Relaxed surfaces of Rb2CrO4 (Pnma)

Miller indices refer to the conventional cell with roughly a = 8.0 Å, b = 6.1 Å, c = 10.7 Å. A slab's termination, or an adsorbate's site, needn't be the most stable one. Unless it was free, the lattice is the bulk crystal's, which may come from another functional.

A (001) slab (4 Cr, 16 O and 8 Rb atoms), relaxed in r2SCAN+U:
28
Lattice="6.0422 0 0 0 8.0078 0 0 0 25.469" pbc="T T F"
Rb 4.532 0.404 8.088
O 0.17 2.518 8.647
O 2.851 2.518 8.647
O 1.511 0.208 9.029
Rb 1.511 5.229 9.075
O 4.532 5.884 9.17
Cr 1.511 1.837 9.293
Cr 4.532 6.148 10.788
O 1.511 2.163 10.909
Rb 4.532 2.683 11.118
O 4.532 7.765 11.081
O 3.191 5.46 11.449
O 5.872 5.46 11.449
Rb 1.511 7.751 12.191
Rb 1.511 3.747 13.278
O 3.191 1.456 14.02
O 5.872 1.456 14.02
O 4.532 3.761 14.388
Rb 4.532 6.687 14.351
O 1.511 6.167 14.56
Cr 4.532 2.144 14.681
Cr 1.511 5.841 16.177
O 4.532 1.88 16.299
Rb 1.511 1.225 16.394
O 1.511 4.212 16.44
O 0.17 6.522 16.822
O 2.851 6.522 16.822
Rb 4.532 4.407 17.381

A (010) slab (8 Cr, 32 O and 16 Rb atoms), relaxed in r2SCAN+U with the first 24 atoms held:
56
Lattice="8.0078 0 0 0 10.7155 0 0 0 27.6473" pbc="T T F"
Cr 5.872 0.842 12.313
O 4.235 0.923 12.313
Rb 1.34 0.957 12.313
O 0.232 4.435 12.313
Rb 5.344 4.401 12.313
Cr 1.868 4.516 12.313
O 2.36 6.087 12.313
Rb 7.88 7.463 12.313
Rb 3.876 8.61 12.313
O 6.364 9.986 12.313
O 6.463 1.581 13.655
O 2.459 3.776 13.655
O 5.549 6.939 13.992
O 1.545 9.134 13.992
O 1.643 0.729 15.334
Rb 4.132 2.106 15.334
Rb 0.128 3.252 15.334
O 5.647 4.629 15.334
Cr 6.14 6.2 15.334
Rb 2.664 6.315 15.334
O 7.776 6.281 15.334
O 3.772 9.793 15.334
Rb 6.668 9.758 15.334
Cr 2.136 9.874 15.334
O 5.443 6.844 8.069
O 1.439 9.229 8.069
Rb 2.609 6.688 9.215
Rb 6.613 9.385 9.215
Cr 6.085 6.072 9.339
O 7.731 6.147 9.318
O 3.728 9.927 9.318
Cr 2.081 10.001 9.339
O 1.596 0.865 9.381
O 5.6 4.492 9.381
Rb 4.108 2.087 9.47
Rb 0.104 3.271 9.47
O 5.541 6.83 10.707
O 1.537 9.243 10.707
O 6.45 1.577 10.956
O 2.446 3.78 10.956
O 5.562 6.935 16.691
O 1.558 9.138 16.691
O 6.47 1.472 16.94
O 2.467 3.885 16.94
Rb 7.903 7.445 18.177
Rb 3.9 8.628 18.177
Cr 5.926 0.715 18.308
O 4.28 0.789 18.33
O 0.276 4.569 18.33
Cr 1.922 4.643 18.308
O 2.408 6.223 18.267
O 6.412 9.85 18.267
Rb 1.395 1.33 18.433
Rb 5.398 4.028 18.433
O 6.569 1.487 19.578
O 2.565 3.871 19.578

A (102) slab (12 Cr, 48 O and 24 Rb atoms), relaxed in r2SCAN+U with the first 30 atoms held:
84
Lattice="6.0422 0 0 0 19.2697 0 0 0 29.3594" pbc="T T F"
Rb 1.511 7.953 12.403
Rb 4.532 4.661 12.503
O 4.532 8.078 12.761
Rb 4.532 10.912 13.001
Rb 4.532 18.688 13.139
O 1.511 18.309 13.16
O 1.511 15.621 13.349
O 1.511 10.341 14.041
O 3.19 2.164 14.225
O 5.874 2.164 14.225
Cr 1.511 17.026 14.191
Cr 4.532 7.614 14.341
Rb 4.532 14.878 14.275
O 3.19 6.712 14.627
O 5.874 6.712 14.627
O 0.169 12.558 14.733
O 2.853 12.558 14.733
Cr 1.511 11.655 15.019
Rb 1.511 4.392 15.085
O 0.169 17.106 15.135
O 2.853 17.106 15.135
Cr 4.532 2.244 15.168
O 4.532 8.929 15.318
O 4.532 3.649 16.01
Rb 1.511 0.582 16.221
O 4.532 0.96 16.2
Rb 1.511 8.357 16.359
O 1.511 11.191 16.598
Rb 1.511 14.609 16.856
Rb 4.532 11.316 16.956
Rb 1.511 1.178 8.116
O 4.532 1.527 8.265
O 1.511 11.234 8.361
Rb 4.532 4.271 8.716
Rb 4.532 12.235 8.851
O 1.511 8.716 9.322
O 1.511 3.715 9.431
Cr 1.511 10.306 9.698
Cr 4.532 0.995 9.832
Rb 4.532 8.282 9.924
O 3.191 14.776 9.869
O 5.872 14.776 9.869
O 3.177 0.118 10.117
O 5.886 0.118 10.117
O 0.152 5.88 10.284
O 2.869 5.88 10.284
Cr 1.511 4.984 10.491
O 0.152 10.635 10.591
O 2.869 10.635 10.591
Rb 1.511 16.936 10.623
O 4.532 2.308 10.819
Cr 4.532 14.887 10.8
Rb 1.511 13.181 11.722
O 4.532 16.285 11.667
O 4.532 13.589 11.827
Rb 1.511 1.659 11.953
O 1.511 4.439 12.04
O 4.532 14.83 17.319
Rb 4.532 17.61 17.406
O 1.511 5.681 17.533
Rb 4.532 6.089 17.637
O 1.511 2.985 17.693
O 1.511 16.961 18.54
Cr 1.511 4.382 18.56
Rb 4.532 2.334 18.737
O 3.173 8.634 18.769
O 5.89 8.634 18.769
Cr 4.532 14.286 18.868
O 3.173 13.389 19.076
O 5.89 13.389 19.076
O 0.156 19.152 19.242
O 2.865 19.152 19.242
Rb 1.511 10.988 19.436
O 0.17 4.494 19.491
O 2.851 4.494 19.491
Cr 1.511 18.274 19.527
Cr 4.532 8.964 19.661
O 4.532 15.554 19.929
O 4.532 10.553 20.037
Rb 1.511 7.035 20.509
Rb 1.511 14.999 20.643
O 4.532 8.035 20.998
O 1.511 17.743 21.094
Rb 4.532 18.092 21.243

A (210) slab (16 Cr, 64 O and 32 Rb atoms), relaxed in r2SCAN+U:
112
Lattice="10.7155 0 0 0 14.4968 0 0 0 29.8257" pbc="T T F"
O 8.735 1.262 8.123
O 7.338 8.51 8.123
O 0.467 2.297 8.754
O 4.89 9.545 8.754
Rb 7.276 5.889 8.995
Rb 8.798 13.137 8.995
Cr 9.641 2.061 9.225
Cr 6.432 9.309 9.225
O 8.936 3.523 9.543
O 4.231 5.588 9.455
O 7.137 10.772 9.543
O 1.127 12.837 9.455
Rb 6.337 1.887 9.758
Rb 9.737 9.135 9.758
Rb 1.016 4.732 10.13
Rb 4.341 11.98 10.13
O 3.773 3.163 10.54
O 1.585 10.411 10.54
O 9.654 1.162 10.618
O 6.42 8.41 10.618
Rb 1.905 0.902 10.793
Cr 4.458 4.642 10.761
Rb 3.453 8.15 10.793
Cr 0.899 11.89 10.761
O 6.078 4.437 11.028
O 9.996 11.685 11.028
O 9.212 6.325 11.12
O 6.861 13.573 11.12
O 0.83 7.243 12.027
O 4.528 14.491 12.027
O 3.802 5.382 12.07
O 1.556 12.631 12.07
Rb 8.588 3.606 12.324
Rb 7.485 10.855 12.324
Cr 9.955 7.04 12.4
Cr 6.118 14.288 12.4
O 0.897 3.344 12.594
O 4.461 10.593 12.594
O 6.787 1.268 12.669
O 9.286 8.516 12.669
Rb 6.362 6.743 12.975
Rb 9.711 13.991 12.975
Rb 4.314 2.698 13.588
Rb 1.043 9.947 13.588
O 1.558 0.998 13.711
O 9.785 6.115 13.745
O 3.8 8.247 13.711
O 6.288 13.364 13.745
Cr 0.804 2.438 13.955
Cr 4.554 9.686 13.955
Rb 2.073 5.934 14.24
Rb 3.285 13.183 14.24
O 9.946 2.158 14.342
O 6.128 9.406 14.342
O 6.886 4.017 14.627
O 9.187 11.266 14.627
O 1.528 3.231 15.198
O 3.83 10.479 15.198
O 4.588 5.091 15.484
O 0.77 12.339 15.484
Rb 7.431 1.314 15.586
Rb 8.643 8.562 15.586
Cr 6.162 4.811 15.871
Cr 9.911 12.059 15.871
O 4.428 1.133 16.08
O 6.916 6.25 16.115
O 0.93 8.381 16.08
O 9.158 13.498 16.115
Rb 9.672 4.55 16.238
Rb 6.401 11.799 16.238
Rb 1.004 0.506 16.85
Rb 4.354 7.754 16.85
O 6.254 3.904 17.231
O 1.429 5.981 17.157
O 9.819 11.153 17.231
O 3.928 13.229 17.157
Cr 4.597 0.209 17.426
Cr 0.76 7.457 17.426
Rb 3.231 3.642 17.501
Rb 2.127 10.891 17.501
O 6.187 0.006 17.799
O 9.16 1.866 17.756
O 9.886 7.254 17.799
O 6.913 9.114 17.756
O 3.855 0.924 18.706
O 1.503 8.172 18.706
O 0.72 2.812 18.798
O 4.638 10.06 18.798
Rb 7.263 6.347 19.033
Rb 8.811 13.595 19.033
Cr 9.816 2.606 19.065
Cr 6.257 9.855 19.065
O 4.296 6.086 19.207
O 1.062 13.335 19.207
O 9.13 4.086 19.286
O 6.943 11.334 19.286
Rb 6.374 2.517 19.696
Rb 9.699 9.765 19.696
Rb 0.979 5.361 20.068
Rb 4.379 12.61 20.068
O 3.578 3.725 20.283
O 1.78 10.973 20.283
O 9.589 1.66 20.37
O 6.484 8.908 20.37
Cr 4.284 5.188 20.601
Cr 1.074 12.436 20.601
Rb 1.918 1.359 20.83
Rb 3.44 8.608 20.83
O 5.825 4.952 21.072
O 10.248 12.2 21.072
O 3.377 5.987 21.703
O 1.98 13.235 21.703
